Relaxed crystal structures

ScGaO3 (R-3), relaxed in PBEsol:
{"group": "R-3", "cell": {"a": 5.157, "c": 13.803}, "sites": [["Sc", "6c", 0, 0, 0.3589], ["Ga", "6c", 0, 0, 0.1477], ["O", "18f", 0.3089, 0.0147, 0.2475]]}

ScGaO3 (R-3), relaxed in r2SCAN:
{"group": "R-3", "cell": {"a": 5.157, "c": 13.856}, "sites": [["Sc", "6c", 0, 0, 0.359], ["Ga", "6c", 0, 0, 0.1481], ["O", "18f", 0.3099, 0.0158, 0.2471]]}

ScGa3O6 (R-3), relaxed in r2SCAN:
{"group": "R-3", "cell": {"a": 5.072, "c": 27.31}, "sites": [["Sc", "6c", 0, 0, 0.32], ["Ga", "6c", 0, 0, 0.0753], ["Ga", "6c", 0, 0, 0.1779], ["Ga", "6c", 0, 0, 0.4285], ["O", "18f", 0.6951, 0.0004, 0.126], ["O", "18f", 0.691, 0.9831, 0.6225]]}

ScGa3O6 (Cm), relaxed in r2SCAN:
{"group": "Cm", "cell": {"a": 12.52, "b": 3.104, "c": 5.887, "beta": 103.26}, "sites": [["Ga", "2a", 0.0905, 0, 0.7946], ["Ga", "2a", 0.9084, 0, 0.2087], ["Sc", "2a", 0.6594, 0, 0.3198], ["Ga", "2a", 0.3472, 0, 0.6948], ["O", "2a", 0.1655, 0, 0.1003], ["O", "2a", 0.8438, 0, 0.8945], ["O", "2a", 0.1794, 0, 0.5813], ["O", "2a", 0.8342, 0, 0.4493], ["O", "2a", 0.4906, 0, 0.2551], ["O", "2a", 0.5076, 0, 0.7464]]}

ScAl3O6 (R-3), relaxed in r2SCAN:
{"group": "R-3", "cell": {"a": 4.897, "c": 26.78}, "sites": [["Sc", "6c", 0, 0, 0.3182], ["Al", "6c", 0, 0, 0.0784], ["Al", "6c", 0, 0, 0.1763], ["Al", "6c", 0, 0, 0.4272], ["O", "18f", 0.6939, 0.002, 0.1265], ["O", "18f", 0.6857, 0.9709, 0.6206]]}

Y3Sc2Ga3O12 (Ia-3d), relaxed in PBEsol:
{"group": "Ia-3d", "cell": {"a": 12.435}, "sites": [["Y", "24c", 0.125, 0, 0.25], ["Sc", "16a", 0, 0, 0], ["Ga", "24d", 0.375, 0, 0.25], ["O", "96h", 0.0277, 0.0593, 0.6544]]}

La3Sc2Ga3O12 (Ia-3d), relaxed in PBEsol:
{"group": "Ia-3d", "cell": {"a": 12.798}, "sites": [["La", "24c", 0.125, 0, 0.25], ["Sc", "16a", 0, 0, 0], ["Ga", "24d", 0.375, 0, 0.25], ["O", "96h", 0.0312, 0.054, 0.6522]]}

Y3Sc2Ga3O12 (P31m), relaxed in r2SCAN:
{"group": "P31m", "cell": {"a": 6.019, "c": 23.321}, "sites": [["Y", "1a", 0, 0, 0], ["Y", "2b", "1/3", "2/3", 0.0225], ["O", "3c", 0.3043, 0, 0.0578], ["Ga", "3c", 0.3295, 0, 0.1386], ["O", "1a", 0, 0, 0.15], ["O", "2b", "1/3", "2/3", 0.131], ["O", "3c", 0.3425, 0, 0.2188], ["Sc", "1a", 0, 0, 0.25], ["Y", "2b", "1/3", "2/3", 0.2685], ["O", "3c", 0.7055, 0, 0.303], ["Ga", "3c", 0.6725, 0, 0.3834], ["O", "1a", 0, 0, 0.3964], ["O", "2b", "1/3", "2/3", 0.375], ["O", "3c", 0.6556, 0, 0.4636], ["Sc", "1a", 0, 0, 0.4948], ["Y", "2b", "1/3", "2/3", 0.5134], ["O", "3c", 0.294, 0, 0.5478], ["Ga", "3c", 0.3274, 0, 0.6282], ["O", "1a", 0, 0, 0.6414], ["O", "2b", "1/3", "2/3", 0.6197], ["O", "3c", 0.3456, 0, 0.7083], ["Sc", "1a", 0, 0, 0.7399], ["Y", "2b", "1/3", "2/3", 0.7579], ["O", "3c", 0.7061, 0, 0.7931], ["Sc", "3c", 0.6677, 0, 0.8806], ["O", "1a", 0, 0, 0.8961], ["O", "2b", "1/3", "2/3", 0.8688], ["O", "3c", 0.6376, 0, 0.9682]]}

Y3Sc2Ga3O12 (Ibca), relaxed in r2SCAN:
{"group": "Ibca", "cell": {"a": 12.652, "b": 12.389, "c": 12.41}, "sites": [["Y", "8c", 0.1247, 0, 0.25], ["Y", "8d", 0.25, 0.1259, 0], ["Y", "8e", 0, 0.25, 0.1216], ["Sc", "8b", 0.25, 0.25, 0.25], ["Sc", "8c", 0.3767, 0, 0.25], ["Ga", "8a", 0, 0, 0], ["Ga", "8d", 0.25, 0.3781, 0], ["Ga", "8e", 0, 0.25, 0.3747], ["O", "16f", 0.0197, 0.0574, 0.6473], ["O", "16f", 0.6494, 0.027, 0.0515], ["O", "16f", 0.056, 0.6498, 0.0311], ["O", "16f", 0.3098, 0.2817, 0.9045], ["O", "16f", 0.9044, 0.3064, 0.2777], ["O", "16f", 0.2707, 0.9038, 0.3123]]}

Y3ScGa4O12 (Ia-3), relaxed in r2SCAN:
{"group": "Ia-3", "cell": {"a": 12.381}, "sites": [["Y", "24d", 0.1259, 0, 0.25], ["Sc", "8a", 0, 0, 0], ["Ga", "8b", 0.25, 0.25, 0.25], ["Ga", "24d", 0.3733, 0, 0.25], ["O", "48e", 0.0285, 0.0593, 0.655], ["O", "48e", 0.1003, 0.1953, 0.2771]]}
